Relaxed surfaces of LiAg2Sn (Fm-3m)

Miller indices refer to the conventional cell with roughly a = 6.6 Å. A slab's termination, or an adsorbate's site, needn't be the most stable one. Unless it was free, the lattice is the bulk crystal's, which may come from another functional.

A (110) slab (8 Ag, 4 Li and 4 Sn atoms), relaxed in RPBE with the first 8 atoms held:
16
Lattice="4.7933 0 0 0 6.7787 0 0 0 21.5899" pbc="T T F"
Sn 2.397 0 9.597
Ag 0 1.695 9.597
Li 2.397 3.389 9.597
Ag 0 5.084 9.597
Li 0 0 11.993
Ag 2.397 1.695 11.993
Sn 0 3.389 11.993
Ag 2.397 5.084 11.993
Sn 0 3.389 7.092
Li 0 0 7.279
Ag 2.397 1.778 7.33
Ag 2.397 5.001 7.33
Ag 0 1.612 14.26
Li 2.397 3.389 14.311
Ag 0 5.167 14.26
Sn 2.397 0 14.498

A (110) slab (8 Ag, 4 Li and 4 Sn atoms), relaxed in RPBE with the first 8 atoms held:
16
Lattice="4.7933 0 0 0 6.7787 0 0 0 21.5899" pbc="T T F"
Sn 0 3.389 5.842
Li 0 0 6.029
Ag 2.397 1.778 6.08
Ag 2.397 5.001 6.08
Sn 2.397 0 8.347
Ag 0 1.695 8.347
Li 2.397 3.389 8.347
Ag 0 5.084 8.347
Li 0 0 10.596
Sn 0 3.389 10.757
Ag 2.397 1.563 10.882
Ag 2.397 5.215 10.882
Ag 0 1.541 12.942
Ag 0 5.238 12.942
Li 2.397 3.389 13.066
Sn 2.397 0 13.443

A (110) slab with H added as an adsorbate (16 Ag, 1 H, 8 Li and 8 Sn atoms), relaxed in RPBE with the first 16 atoms held:
33
Lattice="4.7933 6.7787 0 -4.7933 6.7787 0 0 0 21.5899" pbc="T T F"
Sn 0 3.389 5.842
Sn 0 10.168 5.842
Li 0 0 6.029
Li 0 6.779 6.029
Ag -2.397 5.001 6.08
Ag 2.397 5.001 6.08
Ag -2.397 8.556 6.08
Ag 2.397 8.556 6.08
Ag 0 1.695 8.347
Li -2.397 3.389 8.347
Li 2.397 3.389 8.347
Ag 0 5.084 8.347
Sn -2.397 6.779 8.347
Sn 2.397 6.779 8.347
Ag 0 8.473 8.347
Ag 0 11.863 8.347
Sn 0.03 3.389 10.746
Li 0.03 6.83 10.662
Sn 0.028 10.168 10.652
Li 0.03 13.506 10.662
Ag -2.374 5.159 10.884
Ag 2.439 5.16 10.883
Ag -2.355 8.397 10.883
Ag 2.419 8.398 10.884
Ag 0.025 1.52 12.941
Ag 0.025 5.259 12.941
Ag 0.026 8.399 13.133
Ag 0.026 11.937 13.133
Li -2.244 10.168 13.187
Li 2.282 10.168 13.196
Sn -2.371 6.781 13.365
Sn 2.422 6.776 13.365
H 0.067 10.168 13.852

A (110) slab with H added as an adsorbate (16 Ag, 1 H, 8 Li and 8 Sn atoms), relaxed in RPBE with the first 16 atoms held:
33
Lattice="4.7933 6.7787 0 -4.7933 6.7787 0 0 0 21.5899" pbc="T T F"
Sn 0 3.389 5.842
Sn 0 10.168 5.842
Li 0 0 6.029
Li 0 6.779 6.029
Ag -2.397 5.001 6.08
Ag 2.397 5.001 6.08
Ag -2.397 8.556 6.08
Ag 2.397 8.556 6.08
Ag 0 1.695 8.347
Li -2.397 3.389 8.347
Li 2.397 3.389 8.347
Ag 0 5.084 8.347
Sn -2.397 6.779 8.347
Sn 2.397 6.779 8.347
Ag 0 8.473 8.347
Ag 0 11.863 8.347
Li 0.093 6.832 10.59
Li -4.728 6.699 10.656
Sn 0.054 10.143 10.749
Sn 0.057 3.419 10.763
Ag -2.362 8.394 10.818
Ag -2.291 5.233 10.854
Ag 2.471 5.221 10.908
Ag 2.511 8.37 10.913
Ag 0.079 1.501 12.908
Ag 0.085 5.341 12.909
Ag 0.16 8.403 13.013
Li 2.38 3.404 13.083
Ag -0.01 11.789 13.102
Li -2.332 3.482 13.16
Sn -2.342 6.771 13.452
Sn 2.511 6.759 13.473
H -3.278 5.005 14.148

A (110) slab with H added as an adsorbate (16 Ag, 1 H, 8 Li and 8 Sn atoms), relaxed in RPBE with the first 16 atoms held:
33
Lattice="4.7933 6.7787 0 -4.7933 6.7787 0 0 0 21.5899" pbc="T T F"
Sn 0 3.389 5.842
Sn 0 10.168 5.842
Li 0 0 6.029
Li 0 6.779 6.029
Ag -2.397 5.001 6.08
Ag 2.397 5.001 6.08
Ag -2.397 8.556 6.08
Ag 2.397 8.556 6.08
Ag 0 1.695 8.347
Li -2.397 3.389 8.347
Li 2.397 3.389 8.347
Ag 0 5.084 8.347
Sn -2.397 6.779 8.347
Sn 2.397 6.779 8.347
Ag 0 8.473 8.347
Ag 0 11.863 8.347
Li -4.785 6.779 10.552
Li 0.039 6.779 10.553
Sn 0.027 3.391 10.733
Sn 0.027 10.166 10.733
Ag -2.372 5.105 10.839
Ag -2.372 8.453 10.839
Ag 2.423 5.225 10.872
Ag 2.423 8.333 10.872
Ag 0.016 1.518 12.88
Ag 0.027 5.261 12.882
Ag 0.027 8.297 12.882
Ag 0.016 12.04 12.88
Li 2.419 3.445 13.057
Li 2.419 10.112 13.057
Sn -2.375 6.779 13.4
Sn 2.418 6.779 13.458
H -2.385 6.779 15.164

A (110) slab with Cl added as an adsorbate (16 Ag, 1 Cl, 8 Li and 8 Sn atoms), relaxed in RPBE with the first 16 atoms held:
33
Lattice="4.7933 6.7787 0 -4.7933 6.7787 0 0 0 21.5899" pbc="T T F"
Sn 0 3.389 5.842
Sn 0 10.168 5.842
Li 0 0 6.029
Li 0 6.779 6.029
Ag -2.397 5.001 6.08
Ag 2.397 5.001 6.08
Ag -2.397 8.556 6.08
Ag 2.397 8.556 6.08
Ag 0 1.695 8.347
Li -2.397 3.389 8.347
Li 2.397 3.389 8.347
Ag 0 5.084 8.347
Sn -2.397 6.779 8.347
Sn 2.397 6.779 8.347
Ag 0 8.473 8.347
Ag 0 11.863 8.347
Li -0.023 6.836 10.566
Li -0.023 13.5 10.566
Sn -0.022 3.389 10.672
Sn -0.032 10.168 10.708
Ag -2.401 5.125 10.961
Ag 2.346 5.14 10.956
Ag -2.447 8.417 10.956
Ag 2.393 8.432 10.961
Ag -0.023 1.371 12.806
Ag -0.023 5.408 12.806
Ag -0.026 8.402 12.962
Ag -0.026 11.934 12.962
Sn -2.422 6.775 13.434
Sn 2.372 6.782 13.434
Li -2.039 3.389 13.528
Li 1.998 3.389 13.506
Cl -0.012 3.389 14.833

A (110) slab with Cl added as an adsorbate (16 Ag, 1 Cl, 8 Li and 8 Sn atoms), relaxed in RPBE with the first 16 atoms held:
33
Lattice="4.7933 6.7787 0 -4.7933 6.7787 0 0 0 21.5899" pbc="T T F"
Sn 0 3.389 5.842
Sn 0 10.168 5.842
Li 0 0 6.029
Li 0 6.779 6.029
Ag -2.397 5.001 6.08
Ag 2.397 5.001 6.08
Ag -2.397 8.556 6.08
Ag 2.397 8.556 6.08
Ag 0 1.695 8.347
Li -2.397 3.389 8.347
Li 2.397 3.389 8.347
Ag 0 5.084 8.347
Sn -2.397 6.779 8.347
Sn 2.397 6.779 8.347
Ag 0 8.473 8.347
Ag 0 11.863 8.347
Li -4.785 6.776 10.553
Li -0.008 6.776 10.553
Sn 0.007 3.416 10.764
Ag -2.397 5.139 10.811
Sn -0.007 10.194 10.764
Ag 2.397 8.34 10.856
Ag 2.397 5.196 10.991
Ag -2.397 8.367 11.029
Ag -0.021 1.499 12.865
Ag -0.024 5.311 12.907
Ag 0.021 8.278 12.865
Ag 0.024 12.09 12.907
Li 2.397 10.125 13.07
Li 2.397 3.466 13.453
Sn 2.397 6.822 13.492
Sn -2.397 6.783 13.57
Cl -2.397 8.99 15.333

A (110) slab (16 Ag, 8 Li and 8 Sn atoms), relaxed in RPBE with the first 16 atoms held:
32
Lattice="4.7933 6.7787 0 -4.7933 6.7787 0 0 0 21.5899" pbc="T T F"
Sn 0 3.389 5.842
Sn 0 10.168 5.842
Li 0 0 6.029
Li 0 6.779 6.029
Ag -2.397 5.001 6.08
Ag 2.397 5.001 6.08
Ag -2.397 8.556 6.08
Ag 2.397 8.556 6.08
Ag 0 1.695 8.347
Li -2.397 3.389 8.347
Li 2.397 3.389 8.347
Ag 0 5.084 8.347
Sn -2.397 6.779 8.347
Sn 2.397 6.779 8.347
Ag 0 8.473 8.347
Ag 0 11.863 8.347
Li -4.777 6.779 10.594
Li 0.016 6.779 10.594
Sn 0.019 3.389 10.749
Sn 0.018 10.168 10.748
Ag -2.378 5.215 10.884
Ag 2.417 5.214 10.884
Ag -2.377 8.343 10.884
Ag 2.415 8.343 10.884
Ag 0.026 1.536 12.94
Ag 0.026 5.242 12.94
Ag 0.025 8.318 12.94
Ag 0.025 12.018 12.94
Li -2.369 3.389 13.069
Li -2.373 10.168 13.069
Sn -2.371 6.777 13.44
Sn 2.422 6.78 13.44
